Relaxed structures: Fm-3m Ar(111) on P3121 GaPO4(0001)

7 cells of Ar(111) on 4 of GaPO4(0001), with [12-3] along [2-1-10]; the film is strained by +0.0% and +0.0% in the plane and +0.2% along its normal. The learned potential PET-MAD placed the film on the substrate, for up to three pairs of terminations. DFT then relaxed up to 6 Å on each side of the interface, with the rest of the substrate held and the rest of the film rigid, and the same atoms of each slab alone.

The interface (Ar49Ga24O96P24), relaxed in r2SCAN+rVV10:
193
Lattice="-4.8423 8.3872 0 -4.8423 -8.3872 0 0 0 56" pbc="T T F"
O -3.885 -2.095 6.627
O -1.464 2.099 6.627
O -6.316 2.332 6.881
O -3.895 6.525 6.881
O -4.115 -6.561 7.91
P -5.679 -6.438 7.926
O -1.693 -2.368 7.91
P -3.258 -2.245 7.926
Ga -7.645 3.088 7.896
Ga -5.223 7.281 7.896
O -6.507 -2.677 7.995
O -4.086 1.517 7.995
P -7.957 -2.513 8.086
P -5.536 1.681 8.086
O -3.637 -3.768 8.567
O -6.322 0.438 8.552
O -1.215 0.425 8.567
O -3.901 4.631 8.552
O -6.059 -5.518 9.112
O -3.638 -1.324 9.112
O -8.521 -1.362 9.188
O -6.099 2.831 9.188
Ga -5.096 -4.139 9.806
Ga -2.675 0.055 9.806
Ga -7.442 -0.014 9.896
Ga -5.021 4.179 9.896
O -6.072 -2.844 10.58
O -8.468 1.325 10.58
O -3.651 1.35 10.58
O -6.047 5.518 10.58
O -4.105 -4.752 11.284
O -1.684 -0.558 11.284
O -6.518 -0.537 11.378
O -4.097 3.657 11.378
P -3.514 -6.086 11.767
P -5.935 -1.893 11.767
P -1.093 -1.892 11.767
P -3.514 2.301 11.767
O -4.468 -1.696 12.16
O -6.889 2.497 12.16
O -2.047 2.497 12.16
O -4.468 6.691 12.16
O -4.245 -6.685 12.973
O -6.666 -2.492 12.973
O -1.823 -2.492 12.973
O -4.245 1.702 12.973
Ga -3.517 -2.295 13.606
Ga -5.938 1.898 13.606
Ga -1.096 1.898 13.606
Ga -3.517 6.092 13.606
O -4.194 -3.86 14.239
O -6.615 0.333 14.239
O -1.773 0.333 14.239
O -4.194 4.527 14.239
O -5.982 -5.366 15.052
O -8.403 -1.172 15.052
O -3.561 -1.172 15.052
O -5.982 3.021 15.052
P -5.078 -4.194 15.444
P -7.499 0 15.444
P -2.657 0 15.444
P -5.078 4.194 15.444
O -5.982 -3.021 15.837
O -8.403 1.172 15.837
O -3.561 1.172 15.837
O -5.982 5.366 15.837
O -4.194 -4.527 16.65
O -6.615 -0.333 16.65
O -1.773 -0.333 16.65
O -4.194 3.86 16.65
Ga -3.517 -6.092 17.283
Ga -5.938 -1.898 17.283
Ga -1.096 -1.898 17.283
Ga -3.517 2.295 17.283
O -4.245 -1.702 17.916
O -6.666 2.492 17.916
O -1.823 2.492 17.916
O -4.245 6.685 17.916
O -4.468 -6.691 18.729
O -6.889 -2.497 18.729
O -2.047 -2.497 18.729
O -4.468 1.696 18.729
P -3.514 -2.301 19.121
P -5.935 1.893 19.121
P -1.093 1.892 19.121
P -3.514 6.086 19.121
O -4.077 -3.67 19.514
O -6.498 0.524 19.514
O -1.656 0.524 19.514
O -4.077 4.718 19.514
O -6.089 -5.562 20.327
O -8.51 -1.369 20.327
O -3.668 -1.369 20.327
O -6.089 2.825 20.327
Ga -5.072 -4.194 20.96
Ga -7.493 0 20.96
Ga -2.65 0 20.96
Ga -5.072 4.194 20.96
O -6.089 -2.825 21.593
O -8.51 1.369 21.593
O -3.668 1.369 21.593
O -6.089 5.562 21.593
O -4.077 -4.718 22.406
O -6.499 -0.524 22.406
O -1.656 -0.524 22.406
O -4.077 3.67 22.406
P -3.526 -6.092 22.789
P -5.968 -1.903 22.815
P -1.105 -1.895 22.794
P -3.573 2.276 22.852
O -6.897 2.454 23.149
O -4.501 -1.721 23.204
O -4.507 6.699 23.261
O -2.139 2.41 23.458
O -1.899 -2.511 23.945
O -4.247 -6.713 24.005
O -6.791 -2.486 23.971
O -4.412 1.703 23.997
Ga -3.51 -2.238 24.674
Ga -6.114 1.825 24.672
Ga -5.84 -6.569 24.832
Ga -8.411 -2.198 24.754
O -4.665 -3.563 25.188
O -6.517 0.244 25.399
O -4.54 4.649 25.366
O -3.923 -0.726 25.762
O -1.655 0.343 25.765
O -6.526 3.201 25.802
O -8.359 -1.179 26.23
P -5.874 4.468 26.348
O -5.374 -5.597 26.382
P -5.373 -4.069 26.437
O -6.905 -3.722 26.478
O -1.984 -2.785 26.473
P -2.981 0.317 26.521
O -3.531 1.762 26.588
P -7.31 -0.114 26.717
Ga -3.51 3.605 26.734
O -7.923 1.006 27.433
O -4.719 -3.35 27.644
Ga -4.582 -1.49 27.57
O -6.261 -0.903 27.613
O -5.036 4.107 27.632
O -3.116 -0.328 27.924
Ar -5.781 -6.699 29.413
Ar -7.395 -3.531 29.825
Ar -5.671 6.539 29.826
Ar -7.625 3.516 29.886
Ar -4.49 1.884 30.137
Ar -4.399 -1.699 30.38
Ar -7.523 -0.007 30.619
Ar -2.113 2.63 32.993
Ar -5.66 3.815 33.211
Ar -1.485 -0.954 33.355
Ar -4.229 -3.349 33.515
Ar -7.72 -2.235 33.48
Ar -4.945 0.249 33.467
Ar -8.409 1.46 33.622
Ar -2.859 -4.953 36.454
Ar -6.318 -3.754 36.454
Ar -3.551 -1.358 36.454
Ar -7.01 -0.16 36.454
Ar -0.784 1.038 36.454
Ar -4.243 2.236 36.454
Ar -4.935 5.831 36.454
Ar -4.243 -3.355 39.45
Ar -7.702 -2.157 39.45
Ar -1.476 -0.959 39.45
Ar -4.935 0.239 39.45
Ar -8.393 1.438 39.45
Ar -2.167 2.636 39.45
Ar -5.626 3.834 39.45
Ar -4.935 -5.352 42.446
Ar -2.167 -2.956 42.446
Ar -5.626 -1.757 42.446
Ar -9.085 -0.559 42.446
Ar -2.859 0.639 42.446
Ar -6.318 1.837 42.446
Ar -3.551 4.233 42.446
Ar -6.269 -3.739 45.584
Ar -3.502 -1.342 45.584
Ar -6.96 -0.144 45.584
Ar -0.734 1.054 45.584
Ar -4.193 2.252 45.584
Ar -7.652 3.45 45.584
Ar -4.885 5.847 45.584
Ar -4.205 -3.341 48.672
Ar -7.664 -2.143 48.672
Ar -1.438 -0.944 48.672
Ar -4.897 0.254 48.672
Ar -8.356 1.452 48.672
Ar -2.13 2.65 48.672
Ar -5.589 3.848 48.672

The strained slab of Fm-3m Ar(111) alone (Ar49), relaxed in r2SCAN+rVV10:
49
Lattice="-4.8423 8.3872 0 -4.8423 -8.3872 0 0 0 32" pbc="T T F"
Ar -4.029 -3.525 6.794
Ar -7.486 -2.329 6.79
Ar -1.249 -1.139 6.791
Ar -4.711 0.068 6.784
Ar -8.169 1.266 6.789
Ar -1.949 2.467 6.793
Ar -5.399 3.669 6.796
Ar -4.717 -5.531 9.879
Ar -1.954 -3.128 9.874
Ar -5.402 -1.93 9.875
Ar -8.869 -0.736 9.882
Ar -2.649 0.463 9.877
Ar -6.1 1.665 9.88
Ar -3.33 4.056 9.873
Ar -5.317 -7.56 12.998
Ar -6.009 -3.965 12.998
Ar -3.242 -1.569 12.998
Ar -6.701 -0.371 12.998
Ar -3.934 2.026 12.998
Ar -7.393 3.224 12.998
Ar -4.625 5.62 12.998
Ar -3.934 -3.566 15.993
Ar -7.393 -2.368 15.993
Ar -1.167 -1.169 15.993
Ar -4.625 0.029 15.993
Ar -8.084 1.227 15.993
Ar -1.858 2.425 15.993
Ar -5.317 3.623 15.993
Ar -4.625 -5.563 18.989
Ar -1.858 -3.167 18.989
Ar -5.317 -1.968 18.989
Ar -8.776 -0.77 18.989
Ar -2.55 0.428 18.989
Ar -6.009 1.626 18.989
Ar -3.242 4.022 18.989
Ar -5.268 -7.544 22.127
Ar -5.96 -3.95 22.127
Ar -3.192 -1.553 22.127
Ar -6.651 -0.355 22.127
Ar -3.884 2.041 22.127
Ar -7.343 3.24 22.127
Ar -4.576 5.636 22.127
Ar -3.896 -3.552 25.216
Ar -7.355 -2.353 25.216
Ar -1.129 -1.155 25.216
Ar -4.588 0.043 25.216
Ar -8.047 1.241 25.216
Ar -1.821 2.439 25.216
Ar -5.28 3.637 25.216
